Relaxed structures from a DFT study of the gas-phase ligand exchange Rh(CH2CHCH2)3 + SiCl4 → Rh(CH2CHCH2)2Cl + SiCl3CH2CHCH2

They can include metastable forms and fragments. Learned potentials proposed many of the starting structures.

A free molecule (3 C, 3 Cl, 5 H and 1 Si atoms, singlet), relaxed in ωB97X-D3(BJ):
12
pbc="F F F"
C -0.794 -1.622 -1.008
H -0.957 -2.7 -0.921
H -0.621 -1.22 -2.013
C -0.804 -0.832 0.067
H -0.967 -1.274 1.057
C -0.555 0.652 0.041
H -1.251 1.191 0.705
H -0.672 1.065 -0.974
Si 1.162 1.063 0.6
Cl 2.536 0.296 -0.684
Cl 1.512 0.299 2.452
Cl 1.412 3.082 0.679

The products' complex (9 C, 4 Cl, 15 H, 1 Rh and 1 Si atoms, singlet), relaxed in ωB97X-D3(BJ):
30
pbc="F F F"
Rh -0.376 0.865 0.134
C -1.461 2.04 1.535
H -0.74 2.231 2.333
H -2.02 2.911 1.181
C -2.088 0.763 1.436
H -3.045 0.656 0.916
C -1.312 -0.372 1.697
H -1.715 -1.353 1.433
H -0.524 -0.344 2.454
C -0.184 -0.999 -1.244
H -0.986 -1.691 -0.972
H -0.238 -0.565 -2.242
C 0.988 -0.968 -0.538
H 1.842 -0.423 -0.948
C 1.319 -1.9 0.589
H 0.42 -2.38 1.006
H 1.832 -1.354 1.397
C -1.675 1.568 -1.423
H -2.687 1.883 -1.146
H -1.646 0.906 -2.291
C -0.614 2.507 -1.218
H -0.801 3.454 -0.705
C 0.703 2.053 -1.361
H 0.956 1.325 -2.137
H 1.528 2.66 -0.983
Cl 4.149 -2.512 -0.773
Si 2.438 -3.26 0.027
Cl 1.519 -4.397 -1.393
Cl 1.504 1.157 1.642
Cl 2.915 -4.462 1.594
